Relaxed surfaces of InTe (R3m)

Miller indices refer to the conventional cell with roughly a = 4.3 Å, c = 26.4 Å. A slab's termination, or an adsorbate's site, needn't be the most stable one. Unless it was free, the lattice is the bulk crystal's, which may come from another functional.

A (10-17) slab (12 In and 12 Te atoms), relaxed in r2SCAN+rVV10 with the first 10 atoms held:
24
Lattice="4.3115 0 0 -2.1558 12.4447 0 0 0 29.527" pbc="T T F"
In 0 6.474 11.692
Te 0 9.203 12.502
In 0 4.489 13.638
Te 2.156 2.634 13.714
In 2.156 9.088 14.358
Te 2.156 11.817 15.169
In 2.156 7.103 16.304
Te 0 5.248 16.38
In 0 11.702 17.025
Te 2.156 1.986 17.835
Te 0 11.814 6.685
Te 0 3.461 7.29
In 0 0.62 7.818
In 2.156 3.881 9.073
Te 2.156 6.63 9.836
Te 0 0.081 10.677
In 2.156 1.887 10.976
In 0 9.666 18.957
Te 2.156 7.819 19.085
In 0 1.996 19.631
Te 0 4.276 21.213
In 2.156 12.222 21.36
Te 0 10.406 21.777
In 2.156 2.531 22.414

A (21-34) slab (16 In and 16 Te atoms), relaxed in r2SCAN+rVV10 with the first 12 atoms held:
32
Lattice="9.2283 0 0 2.0144 11.228 0 0 0 24.9844" pbc="T T F"
In 6.716 8.729 10.911
Te 1.034 0.642 11.312
Te 7.374 3.644 11.545
In 4.04 9.209 11.487
In 5.708 1.459 12.292
Te 2.041 4.601 12.693
In 3.032 1.939 12.867
Te 8.382 7.602 12.926
In 6.716 5.418 13.672
Te 3.049 8.559 14.073
In 4.04 5.898 14.248
Te 7.374 0.333 14.307
Te 4.816 10.975 6.873
Te 6.485 3.041 7.224
In 4.655 8.594 8.123
Te 0.911 4.138 8.422
In 4.854 1.298 8.521
Te 6.977 7.115 8.534
In 2.226 1.831 9.045
In 5.702 4.629 9.377
Te 2.348 7.943 9.544
In 3.003 5.128 9.972
Te 8.438 10.863 10.218
In 7.316 9.671 14.468
In 4.856 10.214 15.373
Te 1.632 1.507 15.506
In 6.468 2.47 15.801
Te 8.163 4.593 16.01
In 3.797 2.982 16.381
Te 3.326 5.582 17.016
Te 6.573 9.015 17.259
In 6.282 6.102 18.269

A (01-15) slab (20 In and 20 Te atoms), relaxed in r2SCAN+rVV10 with the first 18 atoms held:
40
Lattice="8.6231 0 0 2.1558 10.8486 0 0 0 29.7509" pbc="T T F"
In 2.156 9.144 12.038
In 6.467 9.144 12.038
Te 2.156 6.588 13.287
Te 6.467 6.588 13.287
Te 2.156 2.418 13.405
Te 6.467 2.418 13.405
In 4.312 0.572 13.632
In 8.623 0.572 13.632
In 4.312 7.002 15.097
In 8.623 7.002 15.097
Te 4.312 4.446 16.345
Te 8.623 4.446 16.345
Te 4.312 0.276 16.464
Te 8.623 0.276 16.464
In 4.312 9.279 16.691
In 8.623 9.279 16.691
In 2.156 4.861 18.155
In 6.467 4.861 18.155
Te 4.302 0.522 7.191
Te 8.614 0.522 7.191
In 3.25 3.461 7.269
In 7.561 3.461 7.269
In 2.13 0.466 9.007
In 6.441 0.466 9.007
Te 4.292 4.505 10.037
Te 8.604 4.505 10.037
Te 4.312 8.736 10.227
Te 8.624 8.736 10.227
In 2.117 2.765 10.59
In 6.428 2.765 10.59
Te 4.312 9.035 19.576
Te 8.623 9.035 19.576
In 2.156 7.197 19.672
In 6.468 7.197 19.672
Te 2.162 2.671 19.983
Te 6.473 2.671 19.983
In 4.316 4.355 21.217
In 8.627 4.355 21.217
Te 2.158 6.089 22.343
Te 6.47 6.089 22.343

A (12-35) slab (16 In and 16 Te atoms), relaxed in r2SCAN+rVV10 with the first 12 atoms held:
32
Lattice="9.2283 0 0 1.0072 11.3627 0 0 0 24.6974" pbc="T T F"
In 1.018 9.726 10.706
Te 4.353 0.432 11.316
Te 8.248 4.995 11.263
In 3.694 9.489 11.417
In 9.239 2.453 12.07
Te 8.248 9.085 12.627
Te 4.353 4.522 12.68
In 2.687 2.216 12.781
In 9.239 6.543 13.435
Te 7.241 1.812 13.991
Te 4.353 8.612 14.044
In 2.687 6.306 14.146
Te 2.575 0.025 6.793
Te 9.259 4.209 6.948
In 3.113 9.043 8.032
In 0.901 2.042 8.347
Te 9.702 8.208 8.329
Te 5.524 3.68 8.462
In 3.54 1.902 9.033
In 1.044 5.48 9.207
Te 5.11 7.817 9.535
In 3.748 5.258 9.922
Te 8.129 0.862 9.965
In 9.411 10.711 14.536
In 2.826 10.775 14.914
Te 3.725 1.401 15.505
In 8.566 3.638 15.59
Te 7.458 6.119 15.645
In 2.017 3.412 16.285
Te 3.128 5.798 16.942
Te 0.936 9.911 17.094
In 9.52 7.039 18.05

A (2 1 -3 10) slab (36 In and 36 Te atoms), relaxed in r2SCAN+rVV10 with the first 32 atoms held:
72
Lattice="11.4072 0 0 3.2592 20.1092 0 0 0 25.5127" pbc="T T F"
In 4.074 1.179 10.912
In 9.778 8.117 10.859
In 5.704 11.233 10.912
In 11.407 18.171 10.859
Te 4.889 6.456 11.044
Te 6.518 16.51 11.044
Te 6.518 2.616 11.141
Te 8.148 12.671 11.141
In 2.444 7.457 12.106
In 4.074 17.511 12.106
In 8.148 0.518 12.159
In 9.778 10.573 12.159
Te 8.963 5.795 12.291
Te 10.592 15.85 12.291
Te 10.592 1.956 12.388
Te 12.222 12.011 12.388
In 6.518 6.796 13.354
In 2.444 9.913 13.406
In 8.148 16.851 13.354
In 4.074 19.967 13.406
Te 1.63 5.135 13.539
Te 3.259 15.19 13.539
Te 3.259 1.296 13.635
Te 4.889 11.35 13.635
In 10.592 6.136 14.601
In 12.222 16.191 14.601
In 6.518 9.252 14.654
In 8.148 19.307 14.654
Te 5.704 4.475 14.786
Te 7.333 14.529 14.786
Te 7.333 0.636 14.883
Te 8.963 10.69 14.883
Te 5.666 2.385 6.399
Te 7.296 12.439 6.399
Te 4.197 8.85 7.18
Te 5.826 18.905 7.18
In 3.437 1.431 7.528
In 5.067 11.485 7.528
Te 9.682 2.261 7.641
Te 11.312 12.316 7.641
Te 8.38 8.627 8.443
Te 10.01 18.682 8.443
In 7.191 1.476 8.572
In 8.821 11.531 8.572
In 2.118 9.224 9.094
In 3.747 19.279 9.094
Te 2.423 3.146 9.485
Te 4.052 13.2 9.485
In 5.812 8.731 9.647
In 7.442 18.785 9.647
In 11.365 1.785 9.749
In 12.994 11.839 9.749
Te 12.168 6.9 9.782
Te 13.798 16.954 9.782
In 10.941 8.762 15.268
In 12.571 18.816 15.268
In 3.186 5.073 15.914
In 4.815 15.128 15.914
Te 0.167 0.068 16.221
Te 1.797 10.122 16.221
In 3.534 7.773 16.631
In 5.163 17.827 16.631
Te 9.651 4.635 16.655
Te 11.28 14.689 16.655
Te 6.016 8.75 17.361
Te 7.645 18.805 17.361
Te 2.771 3.021 17.588
In 6.74 5.34 17.643
Te 4.4 13.076 17.588
In 8.37 15.394 17.643
In 11.338 2.77 18.316
In 12.967 12.825 18.316
